Relaxed structures: Pd5InGe

In Pd5InGe, one Pd atom in 20 (12-fold site) was replaced by Li, Zn or Au. All runs used one cell of 28 atoms, in which the atoms and the lattice relaxed.

Pd5InGe (P4/mmm), relaxed in r2SCAN+D3(BJ)-ATM+SOC:
{"group": "P4/mmm", "cell": {"a": 4.007, "c": 6.954}, "sites": [["Ge", "1b", 0, 0, 0.5], ["In", "1c", 0.5, 0.5, 0], ["Pd", "1a", 0, 0, 0], ["Pd", "4i", 0, 0.5, 0.2879]]}

Pd5InGe (P4/mmm), relaxed in HSE06:
{"group": "P4/mmm", "cell": {"a": 4.019, "c": 6.975}, "sites": [["Ge", "1b", 0, 0, 0.5], ["In", "1c", 0.5, 0.5, 0], ["Pd", "1a", 0, 0, 0], ["Pd", "4i", 0, 0.5, 0.2894]]}

Li substituting for Pd (12-fold site) in Pd5InGe (P4/mmm), 1 in 20, relaxed in r2SCAN:
{"group": "I4/mmm", "cell": {"a": 8.057, "c": 13.863}, "sites": [["Ge", "4d", 0, 0.5, 0.25], ["Ge", "4e", 0, 0, 0.2463], ["In", "8h", 0.2455, 0.2455, 0.5], ["Li", "2a", 0, 0, 0], ["Pd", "2b", 0, 0, 0.5], ["Pd", "4c", 0, 0.5, 0], ["Pd", "16n", 0, 0.2495, 0.1401], ["Pd", "16n", 0, 0.2495, 0.3539]]}

Li substituting for Pd (12-fold site) in Pd5InGe (P4/mmm), 1 in 20, relaxed in PBEsol:
{"group": "I4/mmm", "cell": {"a": 8.004, "c": 13.775}, "sites": [["Ge", "4d", 0, 0.5, 0.25], ["Ge", "4e", 0, 0, 0.2466], ["In", "8h", 0.246, 0.246, 0.5], ["Li", "2a", 0, 0, 0], ["Pd", "2b", 0, 0, 0.5], ["Pd", "4c", 0, 0.5, 0], ["Pd", "16n", 0, 0.2495, 0.3543], ["Pd", "16n", 0, 0.2498, 0.1403]]}

Li substituting for Pd (12-fold site) in Pd5InGe (P4/mmm), 1 in 20, relaxed in r2SCAN+D3(BJ)-ATM+SOC:
{"group": "I4/mmm", "cell": {"a": 8.031, "c": 13.815}, "sites": [["Ge", "4d", 0, 0.5, 0.25], ["Ge", "4e", 0, 0, 0.2464], ["In", "8h", 0.2457, 0.2457, 0.5], ["Li", "2a", 0, 0, 0], ["Pd", "2b", 0, 0, 0.5], ["Pd", "4c", 0, 0.5, 0], ["Pd", "16n", 0, 0.2494, 0.1401], ["Pd", "16n", 0, 0.2495, 0.3539]]}

Li substituting for Pd (12-fold site) in Pd5InGe (P4/mmm), 1 in 20, relaxed in HSE06:
{"group": "I4/mmm", "cell": {"a": 8.058, "c": 13.854}, "sites": [["Ge", "4d", 0, 0.5, 0.25], ["Ge", "4e", 0, 0, 0.2463], ["In", "8h", 0.2443, 0.2443, 0.5], ["Li", "2a", 0, 0, 0], ["Pd", "2b", 0, 0, 0.5], ["Pd", "4c", 0, 0.5, 0], ["Pd", "16n", 0, 0.2492, 0.1402], ["Pd", "16n", 0, 0.2496, 0.3528]]}

Zn substituting for Pd (12-fold site) in Pd5InGe (P4/mmm), 1 in 20, relaxed in r2SCAN:
{"group": "I4/mmm", "cell": {"a": 8.075, "c": 13.814}, "sites": [["Ge", "4d", 0, 0.5, 0.25], ["Ge", "4e", 0, 0, 0.2487], ["In", "8h", 0.2423, 0.2423, 0.5], ["Pd", "2b", 0, 0, 0.5], ["Pd", "4c", 0, 0.5, 0], ["Pd", "16n", 0, 0.2467, 0.1385], ["Pd", "16n", 0, 0.2509, 0.3534], ["Zn", "2a", 0, 0, 0]]}

Zn substituting for Pd (12-fold site) in Pd5InGe (P4/mmm), 1 in 20, relaxed in PBEsol:
{"group": "I4/mmm", "cell": {"a": 8.024, "c": 13.722}, "sites": [["Ge", "4d", 0, 0.5, 0.25], ["Ge", "4e", 0, 0, 0.2486], ["In", "8h", 0.2427, 0.2427, 0.5], ["Pd", "2b", 0, 0, 0.5], ["Pd", "4c", 0, 0.5, 0], ["Pd", "16n", 0, 0.2472, 0.1388], ["Pd", "16n", 0, 0.2507, 0.3538], ["Zn", "2a", 0, 0, 0]]}

Zn substituting for Pd (12-fold site) in Pd5InGe (P4/mmm), 1 in 20, relaxed in r2SCAN+D3(BJ)-ATM+SOC:
{"group": "I4/mmm", "cell": {"a": 8.05, "c": 13.767}, "sites": [["Ge", "4d", 0, 0.5, 0.25], ["Ge", "4e", 0, 0, 0.2486], ["In", "8h", 0.2424, 0.2424, 0.5], ["Pd", "2b", 0, 0, 0.5], ["Pd", "4c", 0, 0.5, 0], ["Pd", "16n", 0, 0.2468, 0.1385], ["Pd", "16n", 0, 0.2509, 0.3535], ["Zn", "2a", 0, 0, 0]]}

Zn substituting for Pd (12-fold site) in Pd5InGe (P4/mmm), 1 in 20, relaxed in HSE06:
{"group": "I4/mmm", "cell": {"a": 8.067, "c": 13.844}, "sites": [["Ge", "4d", 0, 0.5, 0.25], ["Ge", "4e", 0, 0, 0.2485], ["In", "8h", 0.2412, 0.2412, 0.5], ["Pd", "2b", 0, 0, 0.5], ["Pd", "4c", 0, 0.5, 0], ["Pd", "16n", 0, 0.2468, 0.1391], ["Pd", "16n", 0, 0.2509, 0.3525], ["Zn", "2a", 0, 0, 0]]}

Au substituting for Pd (12-fold site) in Pd5InGe (P4/mmm), 1 in 20, relaxed in r2SCAN:
{"group": "I4/mmm", "cell": {"a": 8.06, "c": 13.969}, "sites": [["Au", "2a", 0, 0, 0], ["Ge", "4d", 0, 0.5, 0.25], ["Ge", "4e", 0, 0, 0.2504], ["In", "8h", 0.2449, 0.2449, 0.5], ["Pd", "2b", 0, 0, 0.5], ["Pd", "4c", 0, 0.5, 0], ["Pd", "16n", 0, 0.25, 0.1434], ["Pd", "16n", 0, 0.2503, 0.3552]]}

Au substituting for Pd (12-fold site) in Pd5InGe (P4/mmm), 1 in 20, relaxed in PBEsol:
{"group": "I4/mmm", "cell": {"a": 8.01, "c": 13.864}, "sites": [["Au", "2a", 0, 0, 0], ["Ge", "4d", 0, 0.5, 0.25], ["Ge", "4e", 0, 0, 0.2502], ["In", "8h", 0.2452, 0.2452, 0.5], ["Pd", "2b", 0, 0, 0.5], ["Pd", "4c", 0, 0.5, 0], ["Pd", "16n", 0, 0.2501, 0.1432], ["Pd", "16n", 0, 0.2502, 0.3553]]}

Au substituting for Pd (12-fold site) in Pd5InGe (P4/mmm), 1 in 20, relaxed in r2SCAN+D3(BJ)-ATM+SOC:
{"group": "I4/mmm", "cell": {"a": 8.033, "c": 13.92}, "sites": [["Au", "2a", 0, 0, 0], ["Ge", "4d", 0, 0.5, 0.25], ["Ge", "4e", 0, 0, 0.2505], ["In", "8h", 0.2452, 0.2452, 0.5], ["Pd", "2b", 0, 0, 0.5], ["Pd", "4c", 0, 0.5, 0], ["Pd", "16n", 0, 0.2499, 0.1433], ["Pd", "16n", 0, 0.2503, 0.3552]]}

Au substituting for Pd (12-fold site) in Pd5InGe (P4/mmm), 1 in 20, relaxed in HSE06:
{"group": "I4/mmm", "cell": {"a": 8.054, "c": 13.974}, "sites": [["Au", "2a", 0, 0, 0], ["Ge", "4d", 0, 0.5, 0.25], ["Ge", "4e", 0, 0, 0.2502], ["In", "8h", 0.2445, 0.2445, 0.5], ["Pd", "2b", 0, 0, 0.5], ["Pd", "4c", 0, 0.5, 0], ["Pd", "16n", 0, 0.2498, 0.1438], ["Pd", "16n", 0, 0.2502, 0.3543]]}
